Relaxed structures: P-4m2 HgCdTe2(100) [zincblende (110)] on Pnma Sr2Si(100)

5 cells of HgCdTe2(100) on 3 of Sr2Si(100), with [02-1] along [011]; the film is strained by +1.4% and −4.1% in the plane and +1.3% along its normal. The learned potential PET-MAD placed the film on the substrate, for up to three pairs of terminations. DFT then relaxed up to 6 Å on each side of the interface, with the rest of the substrate held and the rest of the film rigid, and the same atoms of each slab alone.

The interface (25 Cd, 25 Hg, 36 Si, 72 Sr and 50 Te atoms), relaxed in r2SCAN+rVV10:
208
Lattice="5.1204 9.5599 0 -10.2409 9.5599 0 0 0 60.48" pbc="T T F"
Sr -3.839 7.679 6.905
Sr 1.281 7.679 6.905
Sr -3.839 17.239 6.905
Sr -3.842 3.753 7.398
Sr 1.278 3.753 7.398
Sr -3.842 13.313 7.398
Si -1.276 5.834 8.168
Si -6.396 15.394 8.168
Si -1.276 15.394 8.168
Si -8.959 10.506 8.591
Si -3.839 10.506 8.591
Si 1.282 10.506 8.591
Sr -6.398 8.96 9.248
Sr -1.278 8.96 9.248
Sr 3.843 8.96 9.248
Sr -1.274 3.102 10.229
Sr -6.395 12.662 10.229
Sr -1.274 12.662 10.229
Sr -3.834 6.441 10.573
Sr 1.287 6.441 10.573
Sr -3.834 16.001 10.573
Sr -8.962 10.287 11.743
Sr -3.841 10.287 11.743
Sr 1.279 10.287 11.743
Si -3.84 3.799 12.507
Si 1.28 3.799 12.507
Si -6.401 8.579 12.451
Si -1.28 8.579 12.451
Si 3.84 8.579 12.451
Si -3.84 13.358 12.507
Sr -1.28 5.524 13.272
Sr -6.401 15.084 13.272
Sr -1.28 15.084 13.272
Sr -1.28 1.676 14.347
Sr -6.401 11.236 14.347
Sr -1.28 11.236 14.347
Sr -3.84 7.884 14.657
Sr 1.28 7.883 14.657
Sr -3.84 17.443 14.657
Sr -3.84 4.036 15.731
Sr 1.28 4.036 15.731
Sr -3.84 13.595 15.731
Si -1.28 5.761 16.496
Si -6.401 15.321 16.496
Si -1.28 15.321 16.496
Si -8.961 10.541 16.553
Si -3.84 10.541 16.553
Si 1.28 10.541 16.553
Sr -6.401 8.816 17.318
Sr -1.28 8.816 17.318
Sr 3.84 8.816 17.318
Sr -1.28 3.103 18.392
Sr -6.401 12.663 18.392
Sr -1.28 12.663 18.392
Sr -3.84 6.456 18.702
Sr 1.28 6.456 18.702
Sr -3.84 16.016 18.702
Sr -8.961 10.304 19.777
Sr -3.84 10.304 19.777
Sr 1.28 10.304 19.777
Si -6.401 8.579 20.542
Si -1.28 8.579 20.542
Si 3.84 8.579 20.542
Si -3.84 3.799 20.598
Si 1.28 3.799 20.598
Si -3.84 13.358 20.598
Sr -1.28 5.524 21.363
Sr -6.401 15.084 21.363
Sr -1.28 15.084 21.363
Sr -1.28 1.676 22.438
Sr -6.401 11.236 22.438
Sr -1.28 11.236 22.438
Sr -3.84 7.884 22.747
Sr 1.28 7.883 22.747
Sr -3.84 17.443 22.747
Sr -3.84 4.036 23.822
Sr 1.28 4.036 23.822
Sr -3.84 13.595 23.822
Si -1.28 5.761 24.587
Si -8.961 10.541 24.644
Si -3.84 10.541 24.644
Si 1.28 10.541 24.644
Si -6.401 15.321 24.587
Si -1.28 15.321 24.587
Sr -6.43 8.831 25.218
Sr -1.236 8.833 25.285
Sr 3.819 8.807 25.41
Sr -1.246 3.119 26.556
Sr -6.383 12.612 26.583
Sr -1.206 12.693 26.571
Sr -3.864 6.554 26.877
Sr 1.37 6.422 26.977
Sr -3.775 16.001 26.956
Sr -3.791 10.173 27.868
Sr -9.056 10.194 28.062
Si -6.469 8.358 28.216
Si -1.294 8.131 28.254
Si -3.796 3.904 28.441
Sr 1.222 10.172 28.409
Si 1.374 3.738 28.493
Si 3.808 8.238 28.508
Si -3.601 13.212 28.565
Sr -6.058 14.826 29.813
Sr -1.21 5.234 29.865
Sr -6.169 5.787 30.079
Hg -6.155 10.096 30.143
Te -2.907 8.082 30.246
Hg 1.124 12.655 30.758
Hg -8.813 8.874 30.953
Sr -3.034 11.601 31.456
Sr -8.597 12.152 31.499
Sr 3.304 8.789 31.609
Te 0.091 10.28 31.846
Te -3.645 15.731 32.038
Te -1.443 3.145 32.438
Te 2.663 5.529 32.673
Hg -5.374 9.333 32.86
Hg -0.031 5.469 33.281
Te -5.109 4.907 34.389
Te -8.042 10.782 34.487
Te -4.009 12.598 34.513
Cd -4.166 7.485 34.626
Cd 0.409 9.698 34.623
Cd -2.718 15.164 34.693
Cd -0.516 1.833 34.835
Te -1.252 7.346 34.814
Te 3.12 9.044 34.756
Cd -6.712 13.274 34.786
Te -1.544 3.259 36.978
Te 2.553 5.171 36.978
Hg -0.213 5.739 36.981
Hg 3.884 7.65 36.981
Te -4.616 8.995 36.978
Hg -7.382 9.563 36.981
Te -0.52 10.907 36.978
Hg -3.285 11.475 36.981
Hg 0.811 13.386 36.981
Te -3.592 16.643 36.978
Cd -0.754 1.893 39.312
Te -5.154 5.175 39.314
Te -1.058 7.087 39.314
Cd -3.826 7.629 39.312
Te 3.039 8.999 39.314
Cd 0.271 9.541 39.312
Te -8.226 10.911 39.314
Te -4.13 12.823 39.314
Cd -6.898 13.365 39.312
Cd -2.802 15.277 39.312
Te -1.544 3.259 41.646
Te 2.553 5.171 41.646
Hg -0.213 5.739 41.649
Hg 3.884 7.65 41.649
Te -4.616 8.995 41.646
Hg -7.382 9.563 41.649
Te -0.52 10.907 41.646
Hg -3.285 11.475 41.649
Hg 0.811 13.386 41.649
Te -3.592 16.643 41.646
Cd -0.754 1.893 43.98
Te -5.154 5.175 43.982
Te -1.058 7.087 43.982
Cd -3.826 7.629 43.98
Te 3.039 8.999 43.982
Cd 0.271 9.541 43.98
Te -8.226 10.911 43.982
Te -4.13 12.823 43.982
Cd -6.898 13.365 43.98
Cd -2.802 15.277 43.98
Te -1.544 3.259 46.313
Te 2.553 5.171 46.313
Hg -0.213 5.739 46.317
Hg 3.884 7.65 46.317
Te -4.616 8.995 46.313
Hg -7.382 9.563 46.317
Te -0.52 10.907 46.313
Hg -3.285 11.475 46.317
Hg 0.811 13.386 46.317
Te -3.592 16.643 46.313
Cd -0.754 1.893 48.647
Te -5.154 5.175 48.649
Te -1.058 7.087 48.649
Cd -3.826 7.629 48.647
Te 3.039 8.999 48.649
Cd 0.271 9.541 48.647
Te -8.226 10.911 48.649
Te -4.13 12.823 48.649
Cd -6.898 13.365 48.647
Cd -2.802 15.277 48.647
Te -1.611 3.307 50.919
Te 2.485 5.219 50.919
Te -4.684 9.043 50.919
Te -0.587 10.955 50.919
Te -3.659 16.691 50.919
Hg -0.323 5.836 51.11
Hg 3.773 7.748 51.11
Hg -7.492 9.66 51.11
Hg -3.395 11.572 51.11
Hg 0.701 13.484 51.11
Cd -0.521 1.516 52.717
Cd -3.593 7.252 52.717
Cd 0.503 9.164 52.717
Cd -6.665 12.988 52.717
Cd -2.569 14.9 52.717
Te -5.068 5.055 53.574
Te -0.972 6.967 53.574
Te 3.124 8.879 53.574
Te -8.141 10.791 53.574
Te -4.044 12.703 53.574

The strained slab of P-4m2 HgCdTe2(100) [zincblende (110)] alone (25 Cd, 25 Hg and 50 Te atoms), relaxed in r2SCAN+rVV10:
100
Lattice="5.1204 9.5599 0 -10.2409 9.5599 0 0 0 34.56" pbc="T T F"
Te -1.457 3.215 6.55
Te 2.639 5.128 6.55
Te -4.529 8.95 6.551
Te -0.434 10.863 6.551
Te -3.506 16.599 6.551
Hg 0.047 5.388 7.404
Hg -7.12 9.211 7.406
Hg -3.024 11.122 7.407
Hg 1.072 13.035 7.406
Hg -6.097 16.86 7.408
Cd -0.803 2.016 8.996
Cd -3.875 7.752 8.996
Cd 0.22 9.664 8.996
Cd -6.948 13.489 8.996
Cd -2.851 15.4 8.996
Te -5.186 5.273 9.161
Te -1.09 7.185 9.161
Te 3.006 9.098 9.162
Te -8.258 11.01 9.161
Te -4.163 12.921 9.161
Te -1.542 3.294 11.431
Te 2.554 5.206 11.431
Hg -0.211 5.773 11.435
Hg 3.885 7.685 11.435
Te -4.614 9.03 11.431
Hg -7.38 9.597 11.435
Te -0.518 10.942 11.431
Hg -3.284 11.509 11.435
Hg 0.813 13.421 11.435
Te -3.59 16.678 11.431
Cd -0.752 1.928 13.765
Te -5.152 5.21 13.767
Te -1.056 7.122 13.767
Cd -3.824 7.664 13.765
Te 3.04 9.034 13.767
Cd 0.272 9.575 13.765
Te -8.225 10.946 13.767
Te -4.128 12.858 13.767
Cd -6.897 13.399 13.765
Cd -2.8 15.312 13.765
Te -1.542 3.294 16.099
Te 2.554 5.206 16.099
Hg -0.211 5.773 16.102
Hg 3.885 7.685 16.102
Te -4.614 9.03 16.099
Hg -7.38 9.597 16.102
Te -0.518 10.942 16.099
Hg -3.284 11.509 16.102
Hg 0.813 13.421 16.102
Te -3.59 16.678 16.099
Cd -0.752 1.928 18.433
Te -5.152 5.21 18.435
Te -1.056 7.122 18.435
Cd -3.824 7.664 18.433
Te 3.04 9.034 18.435
Cd 0.272 9.575 18.433
Te -8.225 10.946 18.435
Te -4.128 12.858 18.435
Cd -6.897 13.399 18.433
Cd -2.8 15.312 18.433
Te -1.542 3.294 20.766
Te 2.554 5.206 20.766
Hg -0.211 5.773 20.77
Hg 3.885 7.685 20.77
Te -4.614 9.03 20.766
Hg -7.38 9.597 20.77
Te -0.518 10.942 20.766
Hg -3.284 11.509 20.77
Hg 0.813 13.421 20.77
Te -3.59 16.678 20.766
Cd -0.752 1.928 23.1
Te -5.152 5.21 23.102
Te -1.056 7.122 23.102
Cd -3.824 7.664 23.1
Te 3.04 9.034 23.102
Cd 0.272 9.575 23.1
Te -8.225 10.946 23.102
Te -4.128 12.858 23.102
Cd -6.897 13.399 23.1
Cd -2.8 15.312 23.1
Te -1.61 3.341 25.372
Te 2.487 5.253 25.372
Te -4.682 9.077 25.372
Te -0.586 10.989 25.372
Te -3.658 16.725 25.372
Hg -0.322 5.87 25.563
Hg 3.775 7.782 25.563
Hg -7.49 9.694 25.563
Hg -3.394 11.606 25.563
Hg 0.702 13.518 25.563
Cd -0.519 1.551 27.17
Cd -3.591 7.287 27.17
Cd 0.505 9.199 27.17
Cd -6.664 13.023 27.17
Cd -2.567 14.935 27.17
Te -5.067 5.089 28.027
Te -0.971 7.001 28.027
Te 3.126 8.913 28.027
Te -8.139 10.825 28.027
Te -4.043 12.737 28.027

The interface (25 Cd, 25 Hg, 36 Si, 72 Sr and 50 Te atoms), relaxed in r2SCAN+rVV10:
208
Lattice="5.1204 9.5599 0 -10.2409 9.5599 0 0 0 60.48" pbc="T T F"
Sr -3.839 7.679 7.236
Sr 1.281 7.679 7.236
Sr -3.839 17.239 7.236
Sr -3.842 3.753 7.729
Sr 1.278 3.753 7.729
Sr -3.842 13.313 7.729
Si -1.276 5.834 8.499
Si -6.396 15.394 8.499
Si -1.276 15.394 8.499
Si -8.959 10.506 8.922
Si -3.839 10.506 8.922
Si 1.282 10.506 8.922
Sr -6.398 8.96 9.578
Sr -1.278 8.96 9.578
Sr 3.843 8.96 9.578
Sr -1.274 3.102 10.56
Sr -6.395 12.662 10.56
Sr -1.274 12.662 10.56
Sr -3.834 6.441 10.904
Sr 1.287 6.441 10.904
Sr -3.834 16.001 10.904
Sr -8.962 10.287 12.073
Sr -3.841 10.287 12.073
Sr 1.279 10.287 12.073
Si -3.84 3.799 12.838
Si 1.28 3.799 12.838
Si -6.401 8.579 12.782
Si -1.28 8.579 12.782
Si 3.84 8.579 12.782
Si -3.84 13.358 12.838
Sr -1.28 5.524 13.603
Sr -6.401 15.084 13.603
Sr -1.28 15.084 13.603
Sr -1.28 1.676 14.678
Sr -6.401 11.236 14.678
Sr -1.28 11.236 14.678
Sr -3.84 7.884 14.988
Sr 1.28 7.883 14.988
Sr -3.84 17.443 14.988
Sr -3.84 4.036 16.062
Sr 1.28 4.036 16.062
Sr -3.84 13.595 16.062
Si -1.28 5.761 16.827
Si -6.401 15.321 16.827
Si -1.28 15.321 16.827
Si -8.961 10.541 16.884
Si -3.84 10.541 16.884
Si 1.28 10.541 16.884
Sr -6.401 8.816 17.649
Sr -1.28 8.816 17.649
Sr 3.84 8.816 17.649
Sr -1.28 3.103 18.723
Sr -6.401 12.663 18.723
Sr -1.28 12.663 18.723
Sr -3.84 6.456 19.033
Sr 1.28 6.456 19.033
Sr -3.84 16.016 19.033
Sr -8.961 10.304 20.108
Sr -3.84 10.304 20.108
Sr 1.28 10.304 20.108
Si -3.84 3.799 20.929
Si 1.28 3.799 20.929
Si -6.401 8.579 20.872
Si -1.28 8.579 20.872
Si 3.84 8.579 20.872
Si -3.84 13.358 20.929
Sr -1.28 5.524 21.694
Sr -6.401 15.084 21.694
Sr -1.28 15.084 21.694
Sr -1.28 1.676 22.769
Sr -6.401 11.236 22.769
Sr -1.28 11.236 22.769
Sr -3.84 7.884 23.078
Sr 1.28 7.883 23.078
Sr -3.84 17.443 23.078
Sr -3.84 4.036 24.153
Sr 1.28 4.036 24.153
Sr -3.84 13.595 24.153
Si -1.28 5.761 24.918
Si -6.401 15.321 24.918
Si -1.28 15.321 24.918
Si -8.961 10.541 24.975
Si -3.84 10.541 24.975
Si 1.28 10.541 24.975
Sr 3.821 8.812 25.506
Sr -6.46 8.887 25.677
Sr -1.194 8.82 25.819
Sr -1.184 3.098 26.683
Sr -1.425 12.626 26.83
Sr -6.383 12.597 26.944
Sr -4.005 6.666 26.961
Sr 1.379 6.353 27.176
Sr -3.841 15.962 27.339
Si -3.942 4.024 28.259
Sr -9.13 10.078 28.254
Sr 1.489 10.355 28.342
Si 3.829 8.011 28.402
Si -6.359 8.542 28.727
Si -0.895 8.491 28.932
Si 1.291 3.556 28.983
Sr -3.566 10.096 28.975
Si -4.021 13.346 29.272
Sr -1.418 5.506 29.638
Sr -1.079 15.003 30.284
Sr -6.754 15.184 30.432
Sr -6.552 11.384 30.732
Te 1.48 12.863 30.732
Te 3.303 8.963 30.779
Te -7.695 8.322 30.977
Cd 0.347 8.065 31.166
Sr -0.48 2.397 31.477
Cd -3.742 13.031 31.798
Sr -0.804 11.129 32.238
Te -3.83 10.031 32.252
Te 0.055 5.426 32.581
Cd -5.169 17.908 32.929
Cd -2.649 4.732 33.205
Cd -6.242 9.036 33.681
Te -1.804 13.882 33.741
Hg -6.469 15.462 33.707
Hg 1.963 11.696 33.999
Te -6.387 12.226 33.983
Hg -3.201 16.375 33.982
Te 0.678 8.935 34.142
Te -0.365 1.152 34.453
Te -3.975 6.789 34.508
Hg 1.351 3.578 34.593
Hg -2.065 8.759 34.663
Te 0.079 4.897 36.664
Cd -2.689 5.439 36.662
Cd 1.407 7.351 36.662
Te -7.09 8.721 36.664
Cd -9.858 9.263 36.662
Te -2.993 10.633 36.664
Cd -5.761 11.175 36.662
Te 1.103 12.545 36.664
Cd -1.665 13.087 36.662
Te -6.066 16.369 36.664
Te -0.407 1.069 38.995
Hg 0.924 3.548 38.999
Te -3.479 6.805 38.995
Hg -6.245 7.372 38.999
Te 0.617 8.717 38.995
Hg -2.149 9.284 38.999
Hg 1.948 11.196 38.999
Te -6.552 12.541 38.995
Te -2.455 14.453 38.995
Hg -5.221 15.02 38.999
Te 0.079 4.897 41.331
Cd -2.689 5.439 41.329
Cd 1.407 7.351 41.329
Te -7.09 8.721 41.331
Cd -9.858 9.263 41.329
Te -2.993 10.633 41.331
Cd -5.761 11.175 41.329
Te 1.103 12.545 41.331
Cd -1.665 13.087 41.329
Te -6.066 16.369 41.331
Te -0.407 1.069 43.663
Hg 0.924 3.548 43.666
Te -3.479 6.805 43.663
Hg -6.245 7.372 43.666
Te 0.617 8.717 43.663
Hg -2.149 9.284 43.666
Hg 1.948 11.196 43.666
Te -6.552 12.541 43.663
Te -2.455 14.453 43.663
Hg -5.221 15.02 43.666
Te 0.079 4.897 45.999
Cd -2.689 5.439 45.997
Cd 1.407 7.351 45.997
Te -7.09 8.721 45.999
Cd -9.858 9.263 45.997
Te -2.993 10.633 45.999
Cd -5.761 11.175 45.997
Te 1.103 12.545 45.999
Cd -1.665 13.087 45.997
Te -6.066 16.369 45.999
Te -0.407 1.069 48.33
Hg 0.924 3.548 48.334
Te -3.479 6.805 48.33
Hg -6.245 7.372 48.334
Te 0.617 8.717 48.33
Hg -2.149 9.284 48.334
Hg 1.948 11.196 48.334
Te -6.552 12.541 48.33
Te -2.455 14.453 48.33
Hg -5.221 15.02 48.334
Te 0.048 4.957 50.627
Te -7.121 8.781 50.627
Te -3.024 10.693 50.627
Te 1.072 12.605 50.627
Te -6.096 16.429 50.627
Cd -2.739 5.527 50.754
Cd 1.357 7.438 50.754
Cd -9.908 9.351 50.754
Cd -5.812 11.262 50.754
Cd -1.715 13.174 50.754
Hg 1.192 3.171 52.391
Hg -5.977 6.995 52.391
Hg -1.881 8.907 52.391
Hg 2.216 10.819 52.391
Hg -4.953 14.643 52.391
Te -0.309 0.962 53.235
Te -3.381 6.698 53.235
Te 0.715 8.61 53.235
Te -6.453 12.434 53.235
Te -2.357 14.346 53.235

The strained slab of P-4m2 HgCdTe2(100) [zincblende (110)] alone (25 Cd, 25 Hg and 50 Te atoms), relaxed in r2SCAN+rVV10:
100
Lattice="5.1204 9.5599 0 -10.2409 9.5599 0 0 0 34.56" pbc="T T F"
Te 0.168 4.863 6.546
Te -7.001 8.687 6.546
Te -2.904 10.599 6.546
Te 1.193 12.511 6.547
Te -5.976 16.335 6.546
Cd -2.443 5.126 7.404
Cd 1.653 7.038 7.404
Cd -5.515 10.861 7.404
Cd -1.419 12.773 7.405
Cd -4.492 18.509 7.404
Hg 0.822 3.705 8.996
Hg -6.347 7.529 8.996
Hg -2.25 9.441 8.996
Hg 1.846 11.352 8.997
Hg -5.323 15.176 8.996
Te -0.464 1.184 9.188
Te -3.537 6.92 9.188
Te 0.559 8.832 9.188
Te -6.609 12.656 9.188
Te -2.513 14.568 9.188
Te 0.098 4.964 11.457
Cd -2.67 5.505 11.455
Cd 1.427 7.417 11.455
Te -7.07 8.788 11.457
Cd -9.838 9.329 11.455
Te -2.974 10.7 11.457
Cd -5.742 11.241 11.455
Te 1.123 12.612 11.457
Cd -1.646 13.153 11.455
Te -6.046 16.436 11.457
Te -0.388 1.136 13.788
Hg 0.943 3.615 13.792
Te -3.46 6.872 13.788
Hg -6.225 7.439 13.792
Te 0.636 8.784 13.788
Hg -2.129 9.351 13.792
Hg 1.967 11.263 13.792
Te -6.532 12.608 13.788
Te -2.436 14.52 13.788
Hg -5.201 15.087 13.792
Te 0.098 4.964 16.125
Cd -2.67 5.505 16.122
Cd 1.427 7.417 16.122
Te -7.07 8.788 16.125
Cd -9.838 9.329 16.122
Te -2.974 10.7 16.125
Cd -5.742 11.241 16.122
Te 1.123 12.612 16.125
Cd -1.646 13.153 16.122
Te -6.046 16.436 16.125
Te -0.388 1.136 18.456
Hg 0.943 3.615 18.459
Te -3.46 6.872 18.456
Hg -6.225 7.439 18.459
Te 0.636 8.784 18.456
Hg -2.129 9.351 18.459
Hg 1.967 11.263 18.459
Te -6.532 12.608 18.456
Te -2.436 14.52 18.456
Hg -5.201 15.087 18.459
Te 0.098 4.964 20.792
Cd -2.67 5.505 20.79
Cd 1.427 7.417 20.79
Te -7.07 8.788 20.792
Cd -9.838 9.329 20.79
Te -2.974 10.7 20.792
Cd -5.742 11.241 20.79
Te 1.123 12.612 20.792
Cd -1.646 13.153 20.79
Te -6.046 16.436 20.792
Te -0.388 1.136 23.123
Hg 0.943 3.615 23.127
Te -3.46 6.872 23.123
Hg -6.225 7.439 23.127
Te 0.636 8.784 23.123
Hg -2.129 9.351 23.127
Hg 1.967 11.263 23.127
Te -6.532 12.608 23.123
Te -2.436 14.52 23.123
Hg -5.201 15.087 23.127
Te 0.068 5.024 25.42
Te -7.101 8.848 25.42
Te -3.005 10.759 25.42
Te 1.092 12.671 25.42
Te -6.077 16.495 25.42
Cd -2.72 5.593 25.547
Cd 1.376 7.505 25.547
Cd -9.889 9.417 25.547
Cd -5.792 11.329 25.547
Cd -1.696 13.241 25.547
Hg 1.211 3.237 27.184
Hg -5.958 7.061 27.184
Hg -1.861 8.973 27.184
Hg 2.235 10.885 27.184
Hg -4.934 14.709 27.184
Te -0.289 1.029 28.028
Te -3.361 6.765 28.028
Te 0.735 8.677 28.028
Te -6.434 12.501 28.028
Te -2.337 14.413 28.028
